Relaxed structures from a DFT study of these cases:
- bis(ethylcyclopentadienyl)ruthenium adsorbed on a full inhibitor layer of butanal (bound by butanal + H* → C4H9O*; 3.0 per nm²) on hydroxylated monoclinic ZrO2(-111), with 4.5 bridging OH per nm²
- the reaction [C4H8O]H* + Ru(EtCp)2 → [C4H8O]Ru(EtCp)* + EtCpH (Ru(EtCp)2 = bis(ethylcyclopentadienyl)ruthenium) at a full inhibitor layer of butanal (bound by butanal + H* → C4H9O*; 3.0 per nm²) on hydroxylated monoclinic ZrO2(-111), with 4.5 bridging OH per nm²
- the reaction O-H* + Ru(EtCp)2 → O-Ru(EtCp)* + EtCpH (Ru(EtCp)2 = bis(ethylcyclopentadienyl)ruthenium) at a full inhibitor layer of butanal (bound by butanal + H* → C4H9O*; 3.0 per nm²) on hydroxylated monoclinic ZrO2(-111), with 4.5 bridging OH per nm²
- bis(ethylcyclopentadienyl)ruthenium adsorbed on a full inhibitor layer of butanal (bound by butanal + H* → C4H9O*; 3.0 per nm²), less one molecule per cell, on hydroxylated monoclinic ZrO2(-111), with 4.5 bridging OH per nm²
- the reaction O-H* + Ru(EtCp)2 → O-Ru(EtCp)* + EtCpH (Ru(EtCp)2 = bis(ethylcyclopentadienyl)ruthenium) at a full inhibitor layer of butanal (bound by butanal + H* → C4H9O*; 3.0 per nm²), less one molecule per cell, on hydroxylated monoclinic ZrO2(-111), with 4.5 bridging OH per nm²
- the reaction [C4H8O]H* + Ru(EtCp)2 → [C4H8O]Ru(EtCp)* + EtCpH (Ru(EtCp)2 = bis(ethylcyclopentadienyl)ruthenium) at a full inhibitor layer of butanal (bound by butanal + H* → C4H9O*; 3.0 per nm²), less one molecule per cell, on hydroxylated monoclinic ZrO2(-111), with 4.5 bridging OH per nm²

They can include metastable forms and reference structures, such as a clean host or a free molecule. Learned potentials proposed many of the starting structures, and made any amorphous part.

A slab (C26H54O81RuZr36), relaxed in r2SCAN+rVV10 with the first 45 atoms held:
198
Lattice="11.9703 0 0 -4.9808 11.1149 0 0 0 32.5" pbc="T T F"
H 0.136 2.003 6.001
H 6.455 5.707 6.001
H 0.808 9.414 6
H 7.439 2.711 6.131
H 1.79 6.416 6.131
H -3.862 10.115 6.135
O -0.314 2.757 6.399
O 6.005 6.461 6.4
O 0.357 10.167 6.4
O 7.946 3.331 6.665
O 2.297 7.037 6.664
O -3.355 10.739 6.665
O 10.665 0.424 7.316
O 5.014 4.129 7.315
O -0.636 7.834 7.316
O 4.149 0.677 7.63
O 8.146 0.699 7.563
Zr 9.684 2.355 7.648
O -1.501 4.382 7.631
O 2.496 4.404 7.561
Zr 4.033 6.059 7.648
O -3.155 8.109 7.562
O 4.819 8.087 7.63
Zr -1.617 9.764 7.648
Zr 3.741 2.632 8.046
Zr -1.91 6.337 8.046
Zr 4.411 10.042 8.046
Zr 6.226 0.108 8.101
Zr 0.575 3.813 8.1
Zr 6.894 7.518 8.101
O 1.751 2.014 8.175
O 8.07 5.719 8.178
O 2.42 9.424 8.178
Zr 0.501 0.4 8.405
Zr 6.821 4.106 8.405
Zr 1.17 7.811 8.405
O 5.89 2.14 8.743
O 0.24 5.845 8.743
O 6.559 9.55 8.743
O -0.659 2.231 9.026
O 5.661 5.936 9.027
O 0.01 9.641 9.027
O 8.57 3.07 9.241
O 2.919 6.775 9.241
O -2.731 10.48 9.241
O 3.793 3.04 9.982
O -1.844 6.735 9.988
O 4.478 10.44 9.98
O 6.674 0.178 10.302
O 1.034 3.897 10.312
O 7.355 7.604 10.313
O 0.249 0.316 10.541
O 6.565 4.028 10.54
O 0.915 7.728 10.543
Zr 5.539 2.045 10.864
Zr -0.093 5.737 10.861
Zr 6.225 9.44 10.851
O 4.243 0.464 11.021
O -1.404 4.168 11.019
O 4.912 7.874 11.011
Zr -0.259 2.331 11.14
Zr 6.053 6.038 11.15
Zr 0.4 9.744 11.151
Zr 8.621 3.537 11.256
Zr 2.968 7.255 11.265
Zr -2.679 10.97 11.262
O 9.769 1.72 11.443
O -1.554 9.15 11.438
O 4.107 5.451 11.451
Zr 8.419 0.161 11.562
Zr 2.783 3.873 11.603
Zr -2.864 7.575 11.585
O 1.799 1.876 11.891
O 8.144 5.571 11.859
O 2.465 9.283 11.878
O 7.306 1.978 12.043
O 1.657 5.709 12.093
O -3.995 9.406 12.094
O 4.503 2.9 12.444
O 5.17 10.266 12.443
O -1.112 6.617 12.464
O -0.152 2.91 13.14
O 6.175 6.608 13.148
O 0.478 10.23 13.17
O 8.991 3.601 13.431
O 3.311 7.393 13.48
O -2.303 11.086 13.451
O 8.127 0.092 13.683
O 2.459 3.786 13.729
O -3.183 7.486 13.712
O 0.193 0.24 14.033
Zr 1.556 1.782 14.045
O 6.555 3.916 14.003
Zr 7.875 5.453 13.973
Zr 2.2 9.202 14.024
Zr 7.708 2.087 14.33
O 0.89 7.628 14.271
Zr -3.57 9.53 14.31
Zr 4.584 3.347 14.433
Zr 2.079 5.81 14.384
Zr -1.098 7.009 14.429
Zr 5.235 10.762 14.37
O 5.76 1.484 14.609
Zr -1.23 3.588 14.654
O 0.135 5.201 14.711
Zr 5.079 7.333 14.692
Zr -0.592 11.02 14.722
O 4.16 5.363 14.839
O 6.479 8.953 14.819
O 9.805 1.625 14.978
O -1.556 9.025 14.96
O 3.324 1.802 15.139
O -2.342 5.397 15.06
O 3.989 9.216 15.123
O 0.388 2.584 15.746
O 6.731 6.173 15.707
O 1.131 10.063 15.714
O -3.41 10.673 16.096
H 0.127 1.803 16.25
O 7.696 2.742 16.269
H 5.887 4.651 16.366
O 2.257 6.507 16.364
H 7.224 6.63 16.395
H 0.932 9.437 16.417
O 5.576 3.74 16.57
H 3.986 8.216 16.849
H 3.477 0.997 16.869
O 4.376 7.323 16.883
O 3.663 0.046 16.994
H -0.181 7.549 16.961
H 5.744 1.178 17.113
C 6.726 3.049 17.176
H 3.768 5.424 17.239
C -2.627 10.536 17.203
C 3.269 6.401 17.262
C -0.893 6.82 17.334
H -2.885 7.863 17.279
H -2.339 9.503 17.407
C -2.301 6.998 17.54
H 7.146 8.829 17.547
H 0.429 5.068 17.713
C -0.554 5.504 17.778
H 11.576 0.05 17.922
H 8.021 0.735 17.914
C 6.179 1.822 17.876
H 7.125 3.765 17.913
H 9.756 2.813 17.983
C 9.157 5.8 18.114
H 1.71 1.137 18.295
C -1.741 4.866 18.256
C 1.702 0.048 18.425
H 8.127 5.623 18.393
C 7.243 1.031 18.625
H 5.379 2.131 18.558
H 0.204 2.83 18.566
C 7.061 9.176 18.58
H 1.182 10.267 18.577
C 2.87 6.776 18.679
H 2.606 7.843 18.685
C -4.714 10.687 18.655
C 10.117 3.474 18.785
H 1.954 6.237 18.94
H 6.064 8.898 18.927
H 7.796 8.641 19.189
H 4.922 6.882 19.303
H -2.658 10.94 19.298
C 1.679 10.913 19.305
H 7.727 1.67 19.372
C -0.545 2.946 19.353
Ru -1.346 6.67 19.458
H 9.336 3.457 19.553
H 6.931 11.042 19.636
C 3.977 6.486 19.688
H -0.688 1.975 19.827
H 4.111 5.401 19.763
H 2.454 10.329 19.808
H 5.911 0.074 20.053
H -0.14 3.639 20.095
H -1.508 9.424 20.43
H 0.911 8.251 20.466
C -0.015 7.797 20.782
C -1.3 8.419 20.762
H 3.614 8.16 21.016
C 3.703 7.071 21.066
C -0.178 6.474 21.291
C -2.252 7.477 21.26
H 0.606 5.744 21.429
H -3.314 7.642 21.376
H 2.772 6.688 21.488
C -1.564 6.262 21.585
H 4.506 6.837 21.767
H -1.618 4.161 21.894
H 8.777 4.931 21.857
C -2.167 5.05 22.216
C -2.159 5.136 23.744
H -1.14 5.234 24.121
H 9.247 6.006 24.086
H 9.367 4.245 24.19

A slab (C26H54O81RuZr36), relaxed in r2SCAN+rVV10 with the first 45 atoms held:
198
Lattice="11.9703 0 0 -4.9808 11.1149 0 0 0 32.5" pbc="T T F"
H 0.136 2.003 6.001
H 6.455 5.707 6.001
H 0.808 9.414 6
H 7.439 2.711 6.131
H 1.79 6.416 6.131
H -3.862 10.115 6.135
O -0.314 2.757 6.399
O 6.005 6.461 6.4
O 0.357 10.167 6.4
O 7.946 3.331 6.665
O 2.297 7.037 6.664
O -3.355 10.739 6.665
O 10.665 0.424 7.316
O 5.014 4.129 7.315
O -0.636 7.834 7.316
O 4.149 0.677 7.63
O 8.146 0.699 7.563
Zr 9.684 2.355 7.648
O -1.501 4.382 7.631
O 2.496 4.404 7.561
Zr 4.033 6.059 7.648
O -3.155 8.109 7.562
O 4.819 8.087 7.63
Zr -1.617 9.764 7.648
Zr 3.741 2.632 8.046
Zr -1.91 6.337 8.046
Zr 4.411 10.042 8.046
Zr 6.226 0.108 8.101
Zr 0.575 3.813 8.1
Zr 6.894 7.518 8.101
O 1.751 2.014 8.175
O 8.07 5.719 8.178
O 2.42 9.424 8.178
Zr 0.501 0.4 8.405
Zr 6.821 4.106 8.405
Zr 1.17 7.811 8.405
O 5.89 2.14 8.743
O 0.24 5.845 8.743
O 6.559 9.55 8.743
O -0.659 2.231 9.026
O 5.661 5.936 9.027
O 0.01 9.641 9.027
O 8.57 3.07 9.241
O 2.919 6.775 9.241
O -2.731 10.48 9.241
O 3.792 3.025 9.984
O -1.849 6.729 9.982
O 4.472 10.425 9.992
O 6.676 0.18 10.309
O 1.037 3.885 10.31
O 7.346 7.601 10.31
O 0.248 0.316 10.537
O 6.561 4.022 10.54
O 0.919 7.728 10.543
Zr -0.086 5.731 10.844
Zr 5.543 2.038 10.866
Zr 6.223 9.444 10.861
O 4.24 0.46 11.042
O -1.396 4.169 11.038
O 4.914 7.881 11.05
Zr -0.262 2.325 11.133
Zr 6.053 6.033 11.158
Zr 0.405 9.746 11.154
Zr 8.617 3.542 11.255
Zr 2.968 7.251 11.266
Zr -2.68 10.95 11.27
O 9.755 1.732 11.413
O 4.1 5.443 11.436
O -1.553 9.144 11.428
Zr 8.429 0.167 11.58
Zr 2.79 3.862 11.599
Zr -2.879 7.58 11.572
O 1.793 1.852 11.901
O 8.139 5.571 11.856
O 2.479 9.279 11.884
O 7.308 1.98 12.053
O 1.654 5.698 12.084
O -4.001 9.405 12.087
O 4.503 2.892 12.446
O -1.107 6.624 12.427
O 5.239 10.359 12.473
O -0.202 2.794 13.156
O 6.151 6.552 13.156
O 0.49 10.233 13.164
O 8.98 3.629 13.437
O 3.301 7.383 13.488
O -2.355 11.055 13.508
O 8.125 0.083 13.694
O 2.45 3.759 13.719
O -3.204 7.447 13.689
O 6.546 3.906 14.024
Zr 7.863 5.452 13.987
Zr 2.196 9.204 14.028
Zr 1.55 1.77 14.051
Zr 7.699 2.085 14.331
O 0.922 7.61 14.334
O 0.266 0.195 14.431
Zr 4.569 3.319 14.443
Zr 2.083 5.778 14.37
Zr -1.08 6.985 14.362
Zr -3.564 9.444 14.387
Zr 5.239 10.746 14.429
O 5.739 1.474 14.599
Zr -1.247 3.576 14.659
O 0.108 5.197 14.656
Zr 5.061 7.322 14.699
O 6.422 8.894 14.693
Zr -0.589 11.012 14.731
O 4.153 5.335 14.801
O -1.475 8.986 14.778
O 9.779 1.647 14.964
O -2.345 5.423 15.125
O 3.969 9.214 15.147
O 3.288 1.761 15.19
O 0.435 2.684 15.697
O 6.722 6.194 15.729
O 1.113 10.055 15.733
O 7.63 2.685 16.277
H 5.896 4.689 16.336
H 0.865 3.224 16.37
O 2.163 6.142 16.424
H 7.217 6.7 16.385
H 0.884 9.396 16.396
O 5.56 3.786 16.545
O -3.45 9.514 16.467
O 4.198 7.211 16.848
H 3.738 8.065 16.886
O -1.502 10.714 16.895
H -1.643 8.705 16.979
H 2.977 0.391 17.143
H 3.856 5.246 17.15
H 5.372 1.378 17.238
C 6.671 3.068 17.171
C -2.331 9.525 17.232
H 0.57 1.155 17.336
H 9.601 3.477 17.267
H -0.272 5.286 17.315
C 3.239 6.141 17.253
H 6.216 10.305 17.378
H 10.047 0.557 17.454
H 7.539 0.409 17.632
C 6.044 1.906 17.919
H 7.112 3.787 17.881
H 4.56 10.05 17.95
C 5.396 10.753 17.951
C 10.059 3.96 18.123
C -0.841 4.909 18.157
H 2.468 2.847 18.273
C 0.724 1.431 18.368
C 7.077 0.939 18.469
H 1.071 7.498 18.523
H 7.626 8.228 18.62
H 2.517 8.486 18.571
H 5.428 2.318 18.726
C 2.877 6.352 18.711
H -2.826 7.339 18.666
C -2.609 9.484 18.719
C 1.714 2.339 18.862
H 7.886 1.494 18.956
H 2.319 5.464 19.032
C 2.049 7.594 19.006
H -3.189 10.361 19.02
H 0.747 10.432 18.956
C -3.354 8.204 19.088
H -1.65 9.524 19.248
Ru -0.274 3.137 19.307
H 3.808 6.374 19.288
C 5.845 11.045 19.381
C 1.493 11.063 19.449
C -0.063 0.966 19.467
C 9.621 3.752 19.468
C -0.633 5.28 19.524
H 8.825 3.094 19.783
H 6.219 10.116 19.832
H 0.104 5.98 19.879
H 2.258 10.413 19.874
H 9.971 0.242 19.99
H 5.974 0.46 20.276
C 1.546 2.437 20.279
C -1.564 4.566 20.344
C 1.894 7.799 20.51
C -3.486 8.025 20.594
C 0.451 1.593 20.651
H 7.902 7.136 20.841
H 1.135 8.543 20.752
H 2.144 3.037 20.949
H 1.62 6.862 21.003
H 2.838 8.124 20.956
H -2.502 7.92 21.06
H -3.975 8.889 21.052
H 0.073 1.45 21.654
C -1.76 4.685 21.823
H 9.436 5.44 22.012
H 9.809 3.739 22.196
H -0.137 6.045 22.301
H 0.295 4.336 22.4
C -0.501 5.058 22.594
H -0.693 5.085 23.667

A slab (C12H36O81Zr36), relaxed in r2SCAN+rVV10 with the first 45 atoms held:
165
Lattice="11.9703 0 0 -4.9808 11.1149 0 0 0 27.5" pbc="T T F"
H 0.136 2.003 6.001
H 6.455 5.707 6.001
H 0.808 9.414 6
H 7.439 2.711 6.131
H 1.79 6.416 6.131
H -3.862 10.115 6.135
O -0.314 2.757 6.399
O 6.005 6.461 6.4
O 0.357 10.167 6.4
O 7.946 3.331 6.665
O 2.297 7.037 6.664
O -3.355 10.739 6.665
O 10.665 0.424 7.316
O 5.014 4.129 7.315
O -0.636 7.834 7.316
O 4.149 0.677 7.63
O 8.146 0.699 7.563
Zr 9.684 2.355 7.648
O -1.501 4.382 7.631
O 2.496 4.404 7.561
Zr 4.033 6.059 7.648
O -3.155 8.109 7.562
O 4.819 8.087 7.63
Zr -1.617 9.764 7.647
Zr 3.741 2.632 8.046
Zr -1.91 6.337 8.046
Zr 4.411 10.042 8.046
Zr 6.226 0.108 8.101
Zr 0.575 3.813 8.1
Zr 6.894 7.518 8.101
O 1.751 2.014 8.175
O 8.07 5.719 8.178
O 2.42 9.424 8.178
Zr 0.501 0.4 8.405
Zr 6.821 4.106 8.405
Zr 1.17 7.811 8.405
O 5.89 2.14 8.743
O 0.24 5.845 8.743
O 6.559 9.55 8.743
O -0.659 2.231 9.026
O 5.661 5.936 9.027
O 0.01 9.641 9.027
O 8.57 3.07 9.241
O 2.919 6.775 9.241
O -2.731 10.48 9.241
O 3.795 3.035 9.984
O -1.843 6.738 9.982
O 4.476 10.441 9.981
O 6.673 0.183 10.306
O 1.038 3.891 10.309
O 7.351 7.6 10.309
O 0.249 0.319 10.539
O 6.563 4.027 10.539
O 0.915 7.727 10.543
Zr -0.087 5.733 10.849
Zr 5.541 2.043 10.866
Zr 6.226 9.442 10.85
O 4.24 0.461 11.026
O -1.404 4.169 11.008
O 4.914 7.876 11.023
Zr -0.262 2.333 11.136
Zr 6.052 6.036 11.159
Zr 0.403 9.745 11.153
Zr 8.62 3.547 11.255
Zr 2.97 7.257 11.264
Zr -2.678 10.96 11.266
O 9.766 1.732 11.444
O -1.55 9.144 11.446
O 4.106 5.446 11.45
Zr 8.421 0.168 11.566
Zr 2.789 3.867 11.6
Zr -2.876 7.575 11.573
O 1.796 1.865 11.895
O 8.138 5.574 11.861
O 2.471 9.286 11.873
O 7.31 1.987 12.049
O 1.659 5.7 12.085
O -3.999 9.407 12.082
O -1.13 6.591 12.439
O 5.195 10.302 12.442
O 4.501 2.888 12.452
O -0.158 2.906 13.14
O 6.166 6.585 13.16
O 0.487 10.249 13.167
O 8.999 3.639 13.445
O 3.324 7.393 13.47
O -2.319 11.069 13.482
O 8.128 0.093 13.679
O 2.462 3.778 13.73
O -3.189 7.474 13.694
Zr 1.559 1.789 14.039
O 6.551 3.921 13.996
Zr 7.875 5.462 13.993
Zr 2.2 9.201 14.022
O 0.22 0.231 14.173
O 0.893 7.621 14.19
Zr 7.711 2.097 14.331
Zr -3.567 9.5 14.341
Zr 4.582 3.336 14.447
Zr 2.083 5.807 14.362
Zr -1.084 7.007 14.377
Zr 5.233 10.756 14.375
O 5.76 1.49 14.631
Zr -1.231 3.596 14.659
O 0.13 5.211 14.724
Zr 5.067 7.331 14.7
Zr -0.576 11.018 14.734
O 4.152 5.353 14.846
O 6.451 8.928 14.761
O -1.52 8.987 14.917
O 9.803 1.634 14.957
O -2.339 5.442 15.138
O 3.98 9.221 15.132
O 3.307 1.773 15.165
O 0.383 2.591 15.738
O 6.721 6.187 15.723
O 1.133 10.048 15.703
H 0.081 1.816 16.227
O 7.707 2.782 16.248
H 5.837 4.695 16.339
O 2.253 6.569 16.288
O -3.433 10.309 16.259
H 7.179 6.653 16.429
O 5.576 3.768 16.542
H 0.983 9.467 16.454
H 3.301 0.798 16.942
O 4.347 7.355 16.925
H 3.98 8.256 16.85
O -1.343 10.998 16.985
C 6.763 3.155 17.159
H -2.068 9.136 17.248
C -2.516 10.139 17.246
H 5.939 1.197 17.329
H 3.687 5.478 17.278
C 3.204 6.461 17.252
H 7.168 3.948 17.808
C 6.29 1.987 18
H 1.026 8.053 18.001
H 6.955 9.613 18.133
H 2.508 8.97 18.248
H 7.177 1.592 18.506
H 4.297 2.616 18.501
H 1.534 0.394 18.595
C 2.669 6.839 18.624
C -3.105 10.466 18.605
C 1.898 8.153 18.656
H 2.007 6.028 18.945
H 8.065 8.5 18.907
C -4.268 9.534 18.928
C 5.222 2.352 19.022
H 3.507 6.868 19.328
H -2.327 10.379 19.369
H 4.692 0.31 19.467
H 5.528 3.254 19.565
C 4.967 1.219 20.006
C 1.45 8.521 20.065
H 0.866 9.441 20.074
C 7.066 9.823 20.28
H 6.664 10.839 20.316
H 0.834 7.727 20.494
H 6.247 9.134 20.488
H 5.863 0.999 20.591
H 4.16 1.456 20.702
H 2.31 8.664 20.724
H -4.175 9.728 21.089

A slab (C26H54O81RuZr36), relaxed in r2SCAN+rVV10 with the first 45 atoms held:
198
Lattice="11.9703 0 0 -4.9808 11.1149 0 0 0 32.5" pbc="T T F"
H 0.136 2.003 6.001
H 6.455 5.707 6.001
H 0.808 9.414 6
H 7.439 2.711 6.131
H 1.79 6.416 6.131
H -3.862 10.115 6.135
O -0.314 2.757 6.399
O 6.005 6.461 6.4
O 0.357 10.167 6.4
O 7.946 3.331 6.665
O 2.297 7.037 6.664
O -3.355 10.739 6.665
O 10.665 0.424 7.316
O 5.014 4.129 7.315
O -0.636 7.834 7.316
O 4.149 0.677 7.63
O 8.146 0.699 7.563
Zr 9.684 2.355 7.648
O -1.501 4.382 7.631
O 2.496 4.404 7.561
Zr 4.033 6.059 7.648
O -3.155 8.109 7.562
O 4.819 8.087 7.63
Zr -1.617 9.764 7.648
Zr 3.741 2.632 8.046
Zr -1.91 6.337 8.046
Zr 4.411 10.042 8.046
Zr 6.226 0.108 8.101
Zr 0.575 3.813 8.1
Zr 6.894 7.518 8.101
O 1.751 2.014 8.175
O 8.07 5.719 8.178
O 2.42 9.424 8.178
Zr 0.501 0.4 8.405
Zr 6.821 4.106 8.405
Zr 1.17 7.811 8.405
O 5.89 2.14 8.743
O 0.24 5.845 8.743
O 6.559 9.55 8.743
O -0.659 2.231 9.026
O 5.661 5.936 9.027
O 0.01 9.641 9.027
O 8.57 3.07 9.241
O 2.919 6.775 9.241
O -2.731 10.48 9.241
O 3.783 3.021 9.99
O -1.847 6.729 9.974
O 4.474 10.428 9.991
O 6.67 0.184 10.305
O 1.04 3.877 10.313
O 7.344 7.607 10.305
O 0.252 0.323 10.54
O 6.557 4.016 10.539
O 0.916 7.722 10.542
Zr -0.076 5.724 10.835
Zr 5.538 2.039 10.864
Zr 6.219 9.445 10.858
O 4.231 0.466 11.039
O 4.913 7.879 11.044
O -1.386 4.163 11.056
Zr 6.048 6.023 11.144
Zr 0.397 9.745 11.141
Zr -0.257 2.326 11.154
Zr 8.624 3.537 11.263
Zr 2.969 7.239 11.263
Zr -2.691 10.979 11.29
O 9.761 1.728 11.423
O 4.099 5.431 11.437
O -1.564 9.161 11.432
Zr -2.883 7.589 11.549
Zr 8.425 0.168 11.575
Zr 2.78 3.84 11.623
O 8.144 5.567 11.832
O 2.479 9.275 11.863
O 1.77 1.865 11.955
O 7.304 1.979 12.053
O 1.656 5.686 12.092
O -4.007 9.418 12.097
O -1.108 6.637 12.384
O 4.496 2.882 12.458
O 5.245 10.359 12.473
O 6.16 6.547 13.132
O 0.499 10.258 13.138
O -0.199 2.778 13.209
O 8.962 3.622 13.444
O 3.305 7.373 13.47
O -2.394 11.092 13.538
O 8.108 0.076 13.674
O -3.211 7.446 13.655
O 2.449 3.758 13.764
O 6.531 3.907 14.032
Zr 7.872 5.44 13.959
Zr 2.204 9.205 13.999
Zr 1.48 1.813 14.197
Zr 7.695 2.089 14.323
Zr -1.078 6.991 14.3
O 0.924 7.624 14.314
Zr 2.087 5.796 14.385
Zr -3.555 9.432 14.36
Zr 5.227 10.743 14.427
O 0.262 0.169 14.525
Zr 4.559 3.309 14.45
O 5.733 1.479 14.612
O 0.121 5.227 14.612
Zr -1.204 3.558 14.732
Zr 5.076 7.31 14.66
O 6.438 8.875 14.705
O -1.458 8.998 14.666
Zr -0.588 11.004 14.698
O 4.153 5.338 14.817
O 9.723 1.62 14.943
O -2.341 5.459 15.079
O 3.971 9.204 15.116
O 3.286 1.744 15.249
O 6.724 6.172 15.705
O 1.152 10.067 15.696
O 0.259 2.721 15.868
O 7.638 2.722 16.308
H 5.889 4.696 16.304
H 7.196 6.732 16.333
H 0.905 9.4 16.345
O 2.234 6.34 16.434
O 5.547 3.8 16.544
O -3.321 9.31 16.475
H 0.876 0.711 16.749
H -0.401 5.736 16.692
O 4.318 7.301 16.849
H 3.849 8.153 16.767
H -1.51 8.435 16.805
H 9.914 0.468 16.924
H 9.309 4.075 16.857
O -1.298 10.436 16.89
H 6.002 10.132 17.02
H 3.894 5.346 17.114
H 5.675 1.221 17.192
C 6.661 3.102 17.179
C 3.324 6.269 17.241
C -2.168 9.237 17.165
H 3.25 0.092 17.28
H 2.685 2.54 17.418
C 5.246 10.732 17.543
C -1.934 4.332 17.616
C -0.824 5.262 17.561
H 4.376 10.098 17.712
C 1.146 0.872 17.787
H 8.606 6.755 17.758
C 6.05 1.934 17.932
H 7.074 3.837 17.897
C 1.896 2.157 18.053
Ru -0.141 3.212 18.13
H -3.291 11.107 18.133
H 7.91 0.936 18.228
H 5.199 2.302 18.517
H 1.325 7.756 18.46
H 7.525 8.947 18.565
C -0.039 1.091 18.688
C 3.029 6.474 18.719
C -2.321 9.092 18.7
C 7.056 1.246 18.836
C -0.275 5.335 18.847
C 8.285 6.952 18.785
H 2.815 8.617 18.769
H 1.096 10.435 18.84
C 10.788 0.141 18.854
C 9.922 3.863 18.945
H 7.281 6.54 18.911
H 2.488 5.583 19.056
H 0.569 5.935 19.133
C 2.242 7.729 19.059
C -3.641 8.44 19.101
H -1.474 8.497 19.063
H -2.221 10.066 19.19
C 1.59 2.614 19.336
H 9.171 3.173 19.297
H 3.986 6.475 19.253
H 9.996 0.641 19.422
H 8.965 6.392 19.431
H 6.138 10.408 19.471
C 6.461 0.049 19.558
H 7.432 1.965 19.576
C 0.391 1.938 19.744
C -1.021 4.485 19.726
H 2.113 3.379 19.894
H 5.628 0.349 20.2
H -3.813 8.594 20.171
H 2.223 10.665 20.184
C 1.914 7.809 20.546
H -0.1 2.047 20.699
H 1.261 8.651 20.777
H 1.415 6.898 20.89
H 2.826 7.916 21.14
C -0.869 4.437 21.216
H 0.131 4.081 21.488
H 10.013 2.582 21.589
H -0.911 5.472 21.575
H 9.037 4.037 21.727
C 10.027 3.621 21.923
H 10.186 3.624 23.002
